Relaxed structures from a DFT study of an adatom of Ag on free-standing monolayer 2H-MoS2

They can include metastable forms and reference structures, such as a clean host or a free molecule. Learned potentials proposed many of the starting structures, and made any amorphous part.

A slab (AgMo36S72, charge +2, net moment 1 μB), relaxed in r2SCAN+rVV10:
109
Lattice="19.0338 0 0 -9.5169 16.4837 0 0 0 19" pbc="T T F"
S 0 1.83 6.977
S 3.176 1.826 6.981
S 6.344 1.83 6.975
S 9.517 1.832 6.973
S 12.69 1.83 6.975
S 15.858 1.826 6.981
S -1.588 4.573 6.974
S 1.587 4.573 6.974
S 4.76 4.576 6.973
S 7.932 4.577 6.973
S 11.102 4.577 6.973
S 14.273 4.576 6.974
S -3.176 7.323 6.973
S 0 7.323 6.971
S 3.175 7.323 6.971
S 6.348 7.325 6.973
S 9.517 7.326 6.976
S 12.686 7.325 6.974
S -4.764 10.074 6.975
S -1.589 10.074 6.972
S 1.588 10.074 6.971
S 4.764 10.074 6.974
S 7.937 10.071 6.981
S 11.097 10.071 6.982
S -6.345 12.819 6.978
S -3.176 12.823 6.974
S 0 12.823 6.972
S 3.176 12.823 6.974
S 6.345 12.82 6.977
S 9.517 12.811 6.99
S -7.923 15.571 6.989
S -4.76 15.572 6.981
S -1.587 15.57 6.974
S 1.587 15.57 6.973
S 4.76 15.573 6.981
S 7.923 15.571 6.989
Mo 0 0.005 8.534
Mo 3.183 0.005 8.547
Mo 6.348 0.001 8.532
Mo 9.517 0.002 8.527
Mo 12.685 0.001 8.532
Mo 15.851 0.005 8.547
Mo 1.588 2.744 8.533
Mo 4.762 2.749 8.532
Mo 7.931 2.747 8.528
Mo 11.102 2.747 8.528
Mo 14.272 2.749 8.533
Mo 17.445 2.744 8.533
Mo 0 5.492 8.526
Mo 3.173 5.492 8.526
Mo 6.347 5.492 8.527
Mo 9.517 5.493 8.528
Mo 12.687 5.492 8.528
Mo 15.86 5.492 8.527
Mo -1.588 8.24 8.524
Mo 1.588 8.24 8.523
Mo 4.761 8.241 8.526
Mo 7.93 8.237 8.532
Mo 11.103 8.237 8.533
Mo 14.273 8.241 8.528
Mo -3.174 10.989 8.527
Mo 0 10.991 8.524
Mo 3.174 10.989 8.526
Mo 6.347 10.987 8.533
Mo 9.517 10.975 8.548
Mo 12.686 10.987 8.534
Mo -7.925 13.732 8.534
Mo -4.759 13.738 8.534
Mo -1.587 13.738 8.527
Mo 1.587 13.738 8.527
Mo 4.759 13.738 8.533
Mo 7.925 13.732 8.534
S 0 1.836 10.089
S 3.179 1.842 10.092
S 6.349 1.833 10.086
S 9.517 1.832 10.082
S 12.685 1.833 10.086
S 15.855 1.842 10.092
S -1.587 4.58 10.082
S 1.587 4.58 10.082
S 4.761 4.581 10.082
S 7.931 4.577 10.082
S 11.102 4.577 10.082
S 14.273 4.581 10.083
S -3.173 7.325 10.079
S 0 7.325 10.076
S 3.173 7.325 10.078
S 6.343 7.321 10.082
S 9.516 7.32 10.086
S 12.691 7.321 10.084
S -4.757 10.071 10.083
S -1.586 10.072 10.077
S 1.586 10.072 10.076
S 4.757 10.07 10.082
S 7.924 10.061 10.092
S 11.109 10.061 10.092
S -6.34 12.817 10.089
S -3.17 12.82 10.083
S 0 12.82 10.079
S 3.17 12.819 10.082
S 6.339 12.817 10.089
S 9.517 12.823 10.094
S -7.933 15.566 10.094
S -4.746 15.567 10.092
S -1.582 15.568 10.083
S 1.582 15.567 10.083
S 4.745 15.567 10.091
S 7.933 15.566 10.094
Ag 9.518 14.649 12.029

A slab (AgMo36S72, charge +1), relaxed in r2SCAN+rVV10:
109
Lattice="19.0338 0 0 -9.5169 16.4837 0 0 0 19" pbc="T T F"
S 0.001 1.837 7
S 3.179 1.832 7.005
S 6.347 1.832 7.002
S 9.518 1.832 7
S 12.688 1.833 7.002
S 15.857 1.832 7.005
S -1.587 4.578 7.001
S 1.588 4.578 7.001
S 4.761 4.578 7
S 7.933 4.577 7
S 11.103 4.578 7
S 14.274 4.579 7.001
S -3.173 7.326 7.001
S 0 7.326 7
S 3.173 7.325 7
S 6.346 7.323 7
S 9.517 7.323 7.001
S 12.689 7.324 7.001
S -4.76 10.072 7.002
S -1.587 10.074 7.001
S 1.586 10.073 7
S 4.76 10.072 7
S 7.934 10.067 7.003
S 11.1 10.068 7.005
S -6.34 12.819 7
S -3.172 12.822 7.002
S 0 12.821 7.001
S 3.172 12.822 7
S 6.341 12.818 6.998
S 9.518 12.809 7.008
S -7.921 15.574 7.008
S -4.755 15.573 7.005
S -1.585 15.569 7.001
S 1.586 15.569 7.001
S 4.757 15.573 7.005
S 7.921 15.574 7.008
Mo 0 0.007 8.553
Mo 3.186 0.008 8.569
Mo 6.349 0.002 8.56
Mo 9.517 0.001 8.557
Mo 12.685 0.002 8.56
Mo 15.85 0.008 8.568
Mo -1.587 2.748 8.559
Mo 1.589 2.748 8.559
Mo 7.933 2.747 8.558
Mo 11.103 2.748 8.558
Mo 4.763 2.75 8.56
Mo 14.272 2.75 8.56
Mo -3.173 5.495 8.558
Mo 0.001 5.494 8.557
Mo 3.175 5.494 8.557
Mo 6.347 5.493 8.557
Mo 9.518 5.492 8.557
Mo 12.688 5.494 8.557
Mo -4.759 8.24 8.558
Mo -1.587 8.242 8.557
Mo 1.587 8.241 8.556
Mo 4.76 8.24 8.556
Mo 7.93 8.236 8.559
Mo 11.104 8.237 8.56
Mo -3.173 10.99 8.558
Mo 0 10.989 8.557
Mo 3.173 10.989 8.556
Mo 6.346 10.988 8.557
Mo 9.517 10.972 8.568
Mo 12.688 10.988 8.559
Mo -7.924 13.734 8.553
Mo -4.757 13.737 8.56
Mo -1.585 13.737 8.558
Mo 1.586 13.738 8.557
Mo 4.758 13.737 8.558
Mo 7.924 13.733 8.552
S 0.001 1.836 10.114
S 3.18 1.843 10.118
S 6.35 1.834 10.116
S 9.518 1.832 10.114
S 12.685 1.834 10.116
S 15.856 1.843 10.117
S -1.586 4.581 10.114
S 1.588 4.581 10.113
S 4.762 4.582 10.114
S 7.932 4.578 10.114
S 11.103 4.578 10.114
S 14.274 4.582 10.115
S -3.172 7.326 10.114
S 0 7.326 10.113
S 3.173 7.326 10.112
S 6.343 7.322 10.114
S 9.517 7.32 10.115
S 12.691 7.322 10.115
S -4.758 10.071 10.114
S -1.586 10.073 10.113
S 1.587 10.073 10.112
S 4.758 10.071 10.112
S 7.924 10.061 10.116
S 11.109 10.062 10.117
S -6.341 12.819 10.114
S -3.17 12.82 10.114
S 0.001 12.82 10.113
S 3.171 12.82 10.113
S 6.341 12.818 10.112
S 9.517 12.82 10.108
S -7.93 15.569 10.111
S -4.745 15.568 10.117
S -1.582 15.568 10.115
S 1.583 15.568 10.114
S 4.747 15.567 10.116
S 7.931 15.568 10.11
Ag 9.518 14.636 12.002

A slab (AgMo36S72, charge +1), relaxed in r2SCAN+rVV10:
109
Lattice="19.0338 0 0 -9.5169 16.4837 0 0 0 19" pbc="T T F"
S 0.001 1.839 7.044
S 3.179 1.833 7.036
S 6.347 1.833 7.032
S 9.518 1.832 7.029
S 12.689 1.834 7.032
S 15.857 1.835 7.036
S -1.59 4.579 7.033
S 1.591 4.579 7.032
S 4.763 4.578 7.031
S 7.933 4.578 7.029
S 11.103 4.579 7.03
S 14.272 4.579 7.032
S -3.174 7.326 7.029
S 0 7.325 7.029
S 3.174 7.326 7.028
S 6.347 7.324 7.028
S 9.517 7.324 7.029
S 12.687 7.325 7.03
S -4.76 10.072 7.03
S -1.587 10.074 7.029
S 1.586 10.074 7.029
S 4.759 10.072 7.029
S 7.933 10.07 7.032
S 11.101 10.07 7.033
S -6.346 12.817 7.035
S -3.174 12.821 7.032
S 0 12.821 7.029
S 3.174 12.822 7.03
S 6.347 12.817 7.034
S 9.517 12.813 7.037
S -7.925 15.563 7.045
S -4.756 15.57 7.035
S -1.585 15.568 7.03
S 1.587 15.569 7.03
S 4.758 15.571 7.035
S 7.925 15.564 7.045
Mo 0 0 8.583
Mo 3.184 0.005 8.598
Mo 6.349 0.001 8.589
Mo 9.518 0.001 8.586
Mo 12.686 0.002 8.588
Mo 15.852 0.006 8.597
Mo 4.765 2.749 8.592
Mo 7.934 2.748 8.587
Mo 11.102 2.749 8.587
Mo 1.599 2.755 8.595
Mo 14.271 2.75 8.593
Mo 17.438 2.755 8.597
Mo -3.176 5.498 8.588
Mo 0.001 5.495 8.587
Mo 3.177 5.497 8.587
Mo 6.348 5.494 8.586
Mo 9.517 5.493 8.586
Mo 12.687 5.495 8.587
Mo -1.587 8.242 8.585
Mo 1.587 8.242 8.584
Mo 4.76 8.24 8.585
Mo 7.932 8.238 8.587
Mo 11.102 8.238 8.588
Mo 14.274 8.241 8.586
Mo -3.173 10.988 8.587
Mo 0 10.989 8.585
Mo 3.173 10.989 8.585
Mo 6.344 10.984 8.588
Mo 9.517 10.982 8.594
Mo 12.689 10.984 8.59
Mo -4.758 13.736 8.59
Mo -1.586 13.737 8.586
Mo 1.587 13.737 8.586
Mo 4.759 13.736 8.589
Mo 7.93 13.723 8.597
Mo 11.104 13.722 8.598
S 3.184 1.838 10.15
S 6.353 1.833 10.145
S 9.518 1.832 10.143
S 12.683 1.833 10.146
S 0.002 1.857 10.144
S -1.591 4.592 10.146
S 1.594 4.591 10.145
S 4.764 4.584 10.144
S 7.933 4.579 10.143
S 11.101 4.579 10.144
S 14.271 4.585 10.146
S -3.174 7.329 10.143
S 0 7.328 10.141
S 3.174 7.329 10.141
S 6.345 7.324 10.142
S 9.516 7.322 10.144
S 12.688 7.325 10.144
S -4.757 10.07 10.144
S -1.586 10.073 10.142
S 1.586 10.073 10.141
S 4.756 10.069 10.142
S 7.928 10.065 10.146
S 11.105 10.065 10.147
S -6.337 12.809 10.148
S -3.17 12.819 10.144
S 0.001 12.82 10.142
S 3.171 12.819 10.142
S 6.337 12.808 10.147
S -7.91 15.555 10.146
S -4.744 15.567 10.147
S -1.582 15.568 10.143
S 1.584 15.568 10.143
S 4.746 15.567 10.146
S 7.91 15.555 10.146
S 15.853 1.838 10.15
S 9.517 12.808 10.151
Ag -0.001 0.007 11.972

A slab (AgMo36S72, net moment 1 μB), relaxed in r2SCAN+rVV10:
109
Lattice="19.0338 0 0 -9.5169 16.4837 0 0 0 19" pbc="T T F"
S 0.001 1.828 6.942
S 3.175 1.831 6.935
S 6.346 1.831 6.934
S 9.517 1.83 6.934
S 12.689 1.832 6.934
S 15.86 1.832 6.934
S -1.585 4.576 6.938
S 1.586 4.576 6.938
S 4.759 4.579 6.934
S 7.931 4.578 6.933
S 11.103 4.578 6.934
S 14.276 4.58 6.934
S -3.172 7.326 6.937
S 0 7.325 6.937
S 3.172 7.326 6.936
S 6.344 7.325 6.933
S 9.517 7.324 6.934
S 12.69 7.325 6.935
S -4.761 10.075 6.939
S -1.587 10.074 6.938
S 1.586 10.073 6.937
S 4.761 10.075 6.938
S 7.932 10.071 6.934
S 11.103 10.071 6.935
S -6.348 12.822 6.943
S -3.175 12.821 6.939
S 0 12.82 6.937
S 3.175 12.821 6.938
S 6.348 12.822 6.941
S 9.517 12.823 6.943
S -7.933 15.566 6.943
S -4.757 15.569 6.935
S -1.585 15.566 6.935
S 1.586 15.567 6.934
S 4.758 15.569 6.935
S 7.934 15.566 6.942
Mo 3.177 0.002 8.487
Mo 6.348 0 8.491
Mo 9.517 -0.001 8.491
Mo 12.687 0.001 8.49
Mo 15.858 0.003 8.486
Mo 1.589 2.744 8.495
Mo 4.761 2.749 8.49
Mo 7.932 2.747 8.49
Mo 11.103 2.747 8.49
Mo 14.274 2.749 8.49
Mo 17.446 2.745 8.495
Mo -3.172 5.494 8.492
Mo 0 5.494 8.493
Mo 3.173 5.494 8.491
Mo 6.345 5.494 8.49
Mo 9.517 5.493 8.49
Mo 12.689 5.494 8.49
Mo -4.759 8.241 8.492
Mo -1.586 8.241 8.493
Mo 1.586 8.241 8.492
Mo 4.759 8.241 8.491
Mo 7.93 8.238 8.49
Mo 11.104 8.238 8.49
Mo -3.173 10.989 8.495
Mo 0 10.989 8.493
Mo 3.173 10.989 8.493
Mo 6.349 10.988 8.494
Mo 9.517 10.982 8.486
Mo 12.685 10.988 8.496
Mo -7.933 13.738 8.505
Mo -4.759 13.739 8.496
Mo -1.586 13.736 8.493
Mo 1.587 13.737 8.492
Mo 4.76 13.739 8.494
Mo 7.932 13.738 8.504
Mo -9.517 16.482 8.503
S 3.179 1.833 10.049
S 6.347 1.832 10.046
S 9.517 1.832 10.046
S 12.688 1.832 10.045
S 15.856 1.834 10.049
S -1.587 4.578 10.048
S 1.588 4.578 10.048
S 4.76 4.579 10.047
S 7.932 4.577 10.046
S 11.102 4.578 10.046
S 14.274 4.579 10.047
S -3.173 7.325 10.048
S 0 7.326 10.049
S 3.173 7.325 10.047
S 6.345 7.324 10.047
S 9.517 7.323 10.045
S 12.689 7.324 10.047
S -4.76 10.072 10.049
S -1.586 10.073 10.05
S 1.586 10.073 10.049
S 4.76 10.072 10.047
S 7.932 10.066 10.049
S 11.101 10.066 10.05
S -3.172 12.822 10.049
S 0.001 12.821 10.048
S 3.173 12.821 10.048
S -1.584 15.568 10.048
S 1.586 15.568 10.047
S 4.755 15.571 10.048
S 0.001 1.836 10.056
S -6.341 12.817 10.056
S 6.34 12.818 10.055
S 9.517 12.824 10.068
S -7.934 15.566 10.069
S -4.753 15.571 10.05
S 7.934 15.566 10.068
Ag 9.512 14.655 12.067

A slab (AgMo36S72, net moment 1 μB), relaxed in r2SCAN+rVV10:
109
Lattice="19.0338 0 0 -9.5169 16.4837 0 0 0 19" pbc="T T F"
S 0 1.831 6.95
S 3.175 1.832 6.949
S 6.347 1.831 6.948
S 9.518 1.83 6.949
S 12.689 1.832 6.949
S 15.86 1.833 6.95
S -1.588 4.576 6.949
S 1.588 4.576 6.948
S 4.76 4.578 6.946
S 7.932 4.578 6.947
S 11.103 4.578 6.948
S 14.274 4.579 6.948
S -3.173 7.326 6.949
S -0.001 7.325 6.948
S 3.172 7.326 6.947
S 6.345 7.325 6.946
S 9.517 7.324 6.947
S 12.689 7.326 6.948
S -4.759 10.073 6.949
S -1.586 10.074 6.95
S 1.586 10.074 6.949
S 4.758 10.073 6.948
S 7.931 10.071 6.947
S 11.102 10.071 6.948
S 3.173 12.822 6.949
S 6.347 12.821 6.95
S 9.517 12.817 6.949
S -7.931 15.567 6.95
S 7.932 15.568 6.95
S -6.347 12.82 6.95
S -3.173 12.821 6.95
S 0 12.821 6.951
S -4.759 15.569 6.95
S -1.585 15.567 6.95
S 1.587 15.568 6.95
S 4.761 15.571 6.951
Mo 0 0 8.503
Mo 3.173 0.004 8.506
Mo 6.346 0.001 8.505
Mo 9.518 0 8.506
Mo 12.689 0.001 8.506
Mo 15.862 0.005 8.506
Mo 1.591 2.745 8.505
Mo 4.762 2.749 8.503
Mo 7.932 2.747 8.504
Mo 11.103 2.747 8.505
Mo 14.273 2.749 8.505
Mo 17.444 2.747 8.506
Mo -3.174 5.495 8.504
Mo 0 5.494 8.504
Mo 3.174 5.495 8.503
Mo 6.346 5.494 8.503
Mo 9.517 5.494 8.504
Mo 12.688 5.495 8.505
Mo -4.759 8.241 8.505
Mo -1.586 8.242 8.505
Mo 1.586 8.242 8.504
Mo 4.759 8.241 8.503
Mo 7.93 8.24 8.503
Mo 11.102 8.24 8.504
Mo -3.173 10.989 8.506
Mo 0 10.989 8.506
Mo 3.172 10.989 8.505
Mo 6.345 10.987 8.504
Mo 9.517 10.984 8.504
Mo 12.688 10.986 8.505
Mo -4.759 13.736 8.506
Mo -1.586 13.736 8.506
Mo 1.587 13.736 8.506
Mo 4.76 13.737 8.506
Mo 7.934 13.734 8.506
Mo 11.1 13.732 8.506
S 0.001 1.837 10.075
S 3.179 1.835 10.066
S 6.347 1.833 10.06
S 9.517 1.832 10.061
S 12.688 1.833 10.061
S 15.856 1.836 10.067
S -1.587 4.583 10.061
S 1.588 4.582 10.06
S 4.761 4.58 10.059
S 7.931 4.579 10.059
S 11.102 4.579 10.06
S 14.273 4.58 10.061
S -3.173 7.326 10.061
S 0 7.326 10.06
S 3.173 7.326 10.059
S 6.345 7.325 10.059
S 9.516 7.324 10.059
S 12.688 7.326 10.061
S -4.759 10.072 10.061
S -1.586 10.073 10.061
S 1.587 10.073 10.061
S 4.759 10.072 10.059
S 7.931 10.069 10.06
S 11.102 10.07 10.061
S -6.343 12.817 10.062
S -3.173 12.82 10.062
S 0.001 12.82 10.062
S 3.173 12.82 10.061
S 6.343 12.817 10.061
S 9.517 12.813 10.066
S -7.926 15.564 10.075
S -4.755 15.567 10.062
S -1.586 15.568 10.062
S 1.587 15.568 10.062
S 4.757 15.567 10.061
S 7.927 15.565 10.075
Ag -9.511 16.477 12.054

A slab (AgMo36S72, charge +1), relaxed in HSE06:
109
Lattice="18.902 0 0 -9.451 16.3696 0 0 0 19" pbc="T T F"
S 0 1.823 6.969
S 3.156 1.817 6.975
S 6.302 1.819 6.969
S 9.451 1.82 6.967
S 12.6 1.82 6.97
S 15.746 1.817 6.976
S -1.577 4.546 6.968
S 1.577 4.546 6.967
S 4.728 4.546 6.967
S 7.878 4.546 6.966
S 11.025 4.546 6.967
S 14.174 4.547 6.968
S -3.152 7.275 6.966
S -0.001 7.275 6.964
S 3.151 7.274 6.964
S 6.303 7.273 6.966
S 9.451 7.273 6.969
S 12.6 7.274 6.968
S -4.727 10.003 6.968
S -1.576 10.004 6.964
S 1.575 10.004 6.964
S 4.727 10.002 6.966
S 7.88 10 6.974
S 11.022 10 6.975
S -6.297 12.73 6.969
S -3.15 12.734 6.968
S 0 12.734 6.965
S 3.15 12.734 6.967
S 6.297 12.73 6.968
S 9.451 12.72 6.979
S -7.866 15.466 6.98
S -4.725 15.466 6.975
S -1.574 15.462 6.968
S 1.575 15.463 6.968
S 4.725 15.466 6.975
S 7.866 15.466 6.98
Mo 0 0.007 8.516
Mo 3.162 0.007 8.533
Mo 6.305 0.002 8.52
Mo 9.451 0.002 8.516
Mo 12.597 0.002 8.52
Mo 15.74 0.007 8.533
Mo -1.577 2.73 8.519
Mo 1.577 2.73 8.519
Mo 4.73 2.731 8.52
Mo 7.878 2.729 8.516
Mo 11.025 2.729 8.517
Mo 14.173 2.731 8.52
Mo -3.152 5.457 8.515
Mo 0 5.457 8.514
Mo 3.152 5.457 8.514
Mo 6.303 5.455 8.515
Mo 9.451 5.455 8.516
Mo 12.6 5.456 8.516
Mo -4.726 8.183 8.515
Mo -1.575 8.185 8.512
Mo 1.575 8.185 8.511
Mo 4.726 8.183 8.514
Mo 7.875 8.18 8.519
Mo 11.027 8.18 8.519
Mo -6.3 10.911 8.519
Mo -3.15 10.913 8.514
Mo 0 10.914 8.512
Mo 3.15 10.913 8.513
Mo 6.3 10.911 8.517
Mo 9.451 10.899 8.532
Mo -7.869 13.638 8.516
Mo -4.723 13.642 8.52
Mo -1.574 13.642 8.515
Mo 1.574 13.642 8.515
Mo 4.723 13.642 8.518
Mo 7.869 13.638 8.515
S 0 1.826 10.065
S 3.157 1.832 10.07
S 6.306 1.822 10.067
S 9.451 1.82 10.065
S 12.596 1.822 10.068
S 15.746 1.832 10.071
S 7.877 4.547 10.064
S 11.025 4.547 10.064
S -1.576 4.552 10.064
S 1.576 4.552 10.063
S 4.728 4.552 10.064
S 14.174 4.552 10.065
S -3.149 7.276 10.062
S 0 7.277 10.06
S 3.15 7.276 10.061
S 6.298 7.271 10.064
S 9.451 7.269 10.067
S 12.604 7.272 10.065
S -4.722 10 10.064
S -1.574 10.003 10.06
S 1.574 10.003 10.06
S 4.722 10 10.062
S 7.867 9.991 10.069
S 11.034 9.991 10.07
S -6.294 12.728 10.065
S -3.145 12.73 10.064
S 0.001 12.731 10.062
S 3.146 12.73 10.063
S 6.294 12.728 10.064
S 9.451 12.736 10.064
S -7.879 15.458 10.064
S -4.711 15.459 10.07
S -1.57 15.46 10.065
S 1.571 15.46 10.065
S 4.711 15.459 10.07
S 7.879 15.458 10.065
Ag 9.456 14.544 12.036

A slab (AgMo36S72, charge +1), relaxed in HSE06:
109
Lattice="18.902 0 0 -9.451 16.3696 0 0 0 19" pbc="T T F"
S 0 1.827 7.003
S 3.157 1.822 6.997
S 6.304 1.821 6.995
S 9.452 1.82 6.993
S 12.6 1.821 6.996
S 15.746 1.823 6.998
S -1.579 4.548 6.996
S 1.58 4.548 6.995
S 4.729 4.548 6.993
S 7.878 4.547 6.992
S 11.026 4.548 6.993
S 14.173 4.549 6.995
S -3.152 7.277 6.993
S 0 7.275 6.993
S 3.152 7.277 6.992
S 6.303 7.275 6.992
S 9.452 7.274 6.993
S 12.6 7.275 6.993
S -4.726 10.003 6.994
S -1.576 10.005 6.994
S 1.575 10.004 6.993
S 4.726 10.003 6.993
S 7.877 10 6.995
S 11.025 10 6.996
S -6.301 12.728 6.998
S -3.151 12.733 6.995
S 0 12.733 6.994
S 3.151 12.733 6.995
S 6.302 12.729 6.997
S 9.451 12.724 6.999
S -7.868 15.455 7.004
S -4.723 15.463 6.998
S -1.574 15.461 6.994
S 1.575 15.461 6.994
S 4.724 15.464 6.998
S 7.869 15.456 7.004
Mo 0 0 8.532
Mo 6.305 0.001 8.544
Mo 9.452 0.001 8.542
Mo 12.598 0.002 8.544
Mo 1.586 2.735 8.549
Mo 4.731 2.731 8.545
Mo 7.878 2.73 8.542
Mo 11.025 2.73 8.543
Mo 14.172 2.732 8.547
Mo 17.318 2.735 8.549
Mo -3.153 5.46 8.543
Mo 0 5.457 8.542
Mo 3.154 5.46 8.541
Mo 6.304 5.457 8.541
Mo 9.451 5.456 8.541
Mo 12.599 5.458 8.543
Mo -4.727 8.185 8.542
Mo -1.576 8.185 8.541
Mo 1.576 8.185 8.54
Mo 4.727 8.184 8.54
Mo 7.877 8.182 8.542
Mo 11.025 8.182 8.543
Mo -3.151 10.913 8.543
Mo 0 10.913 8.542
Mo 3.151 10.913 8.541
Mo 6.3 10.909 8.543
Mo 9.451 10.907 8.547
Mo 12.602 10.909 8.545
Mo -4.725 13.641 8.545
Mo -1.575 13.642 8.542
Mo 1.575 13.642 8.542
Mo 4.726 13.642 8.544
Mo 3.161 0.006 8.55
Mo 15.742 0.006 8.551
Mo 7.876 13.63 8.55
Mo 11.027 13.629 8.551
S 0.001 1.834 10.086
S 3.162 1.826 10.093
S 6.308 1.821 10.091
S 9.451 1.82 10.09
S 12.595 1.821 10.092
S 15.742 1.827 10.094
S 7.878 4.548 10.09
S 11.024 4.548 10.091
S -1.58 4.559 10.092
S 1.582 4.559 10.091
S 4.731 4.553 10.09
S 14.172 4.553 10.092
S -3.152 7.279 10.09
S 0.001 7.277 10.089
S 3.152 7.278 10.089
S 6.301 7.275 10.089
S 9.451 7.273 10.091
S 12.601 7.275 10.091
S -4.724 10.001 10.091
S -1.575 10.004 10.09
S 1.575 10.003 10.089
S 4.723 10 10.09
S 7.873 9.996 10.092
S 11.028 9.996 10.093
S -6.294 12.721 10.093
S -3.148 12.731 10.091
S 0.001 12.732 10.09
S 3.149 12.731 10.09
S 6.294 12.721 10.092
S 9.451 12.719 10.095
S -7.863 15.453 10.087
S -4.713 15.46 10.093
S -1.571 15.46 10.091
S 1.572 15.46 10.091
S 4.714 15.46 10.093
S 7.864 15.453 10.088
Ag 0.002 0 12.008

A slab (AgMo36S72, net moment 1 μB), relaxed in HSE06:
109
Lattice="18.902 0 0 -9.451 16.3696 0 0 0 19" pbc="T T F"
S 0.001 1.813 6.88
S 3.151 1.816 6.873
S 6.301 1.818 6.869
S 9.451 1.818 6.867
S 12.602 1.819 6.869
S 15.752 1.817 6.873
S -1.575 4.543 6.872
S 1.575 4.543 6.872
S 4.726 4.547 6.868
S 7.876 4.547 6.866
S 11.027 4.547 6.867
S 14.177 4.548 6.868
S -3.151 7.276 6.87
S 0 7.275 6.87
S 3.15 7.275 6.869
S 6.301 7.275 6.868
S 9.451 7.275 6.869
S 12.602 7.276 6.869
S -4.729 10.007 6.874
S -1.577 10.005 6.871
S 1.576 10.005 6.87
S 4.728 10.006 6.872
S 7.878 10.004 6.873
S 11.024 10.005 6.874
S -6.306 12.735 6.882
S -3.154 12.734 6.875
S 0 12.732 6.87
S 3.154 12.734 6.873
S 6.306 12.735 6.881
S 9.451 12.737 6.885
S -7.88 15.457 6.885
S -4.728 15.462 6.875
S -1.576 15.459 6.87
S 1.575 15.46 6.869
S 4.728 15.462 6.873
S 7.881 15.457 6.884
Mo 3.152 0.002 8.421
Mo 6.303 0.001 8.419
Mo 9.451 0 8.416
Mo 12.6 0.001 8.418
Mo 15.75 0.002 8.42
Mo 1.578 2.726 8.423
Mo 4.728 2.73 8.418
Mo 7.877 2.728 8.415
Mo 11.026 2.728 8.415
Mo 14.175 2.73 8.417
Mo 17.325 2.726 8.423
Mo -3.15 5.457 8.417
Mo 0 5.456 8.418
Mo 3.151 5.456 8.416
Mo 6.301 5.456 8.415
Mo 9.451 5.455 8.415
Mo 12.601 5.457 8.416
Mo -4.726 8.185 8.418
Mo -1.575 8.185 8.417
Mo 1.575 8.185 8.417
Mo 4.726 8.184 8.417
Mo 7.875 8.182 8.417
Mo 11.026 8.182 8.418
Mo -3.151 10.914 8.421
Mo 0 10.913 8.418
Mo 3.151 10.913 8.419
Mo 6.304 10.912 8.423
Mo 9.451 10.91 8.421
Mo 12.598 10.912 8.425
Mo -7.878 13.643 8.439
Mo -4.726 13.645 8.426
Mo -1.575 13.642 8.419
Mo 1.575 13.642 8.418
Mo 4.726 13.645 8.423
Mo 7.878 13.642 8.438
Mo -9.451 16.368 8.437
S 0 1.828 9.977
S 3.157 1.823 9.971
S 6.304 1.821 9.964
S 9.451 1.82 9.963
S 12.599 1.821 9.964
S 15.746 1.823 9.97
S -1.576 4.549 9.966
S 1.577 4.549 9.966
S 4.727 4.549 9.964
S 7.877 4.546 9.963
S 11.026 4.547 9.963
S 14.175 4.549 9.965
S -3.15 7.275 9.965
S 0 7.276 9.965
S 3.15 7.275 9.964
S 6.3 7.273 9.964
S 9.451 7.271 9.964
S 12.602 7.273 9.965
S -4.725 10.002 9.968
S -1.574 10.003 9.966
S 1.575 10.003 9.965
S 4.725 10.001 9.966
S 7.875 9.996 9.971
S 11.025 9.996 9.972
S -6.294 12.728 9.979
S -3.148 12.733 9.968
S 0.001 12.732 9.966
S 3.149 12.732 9.967
S 6.293 12.727 9.977
S 9.45 12.74 9.994
S -7.883 15.458 9.994
S -4.72 15.464 9.972
S -1.573 15.461 9.966
S 1.574 15.461 9.965
S 4.72 15.464 9.97
S 7.882 15.457 9.992
Ag 9.458 14.547 12.134
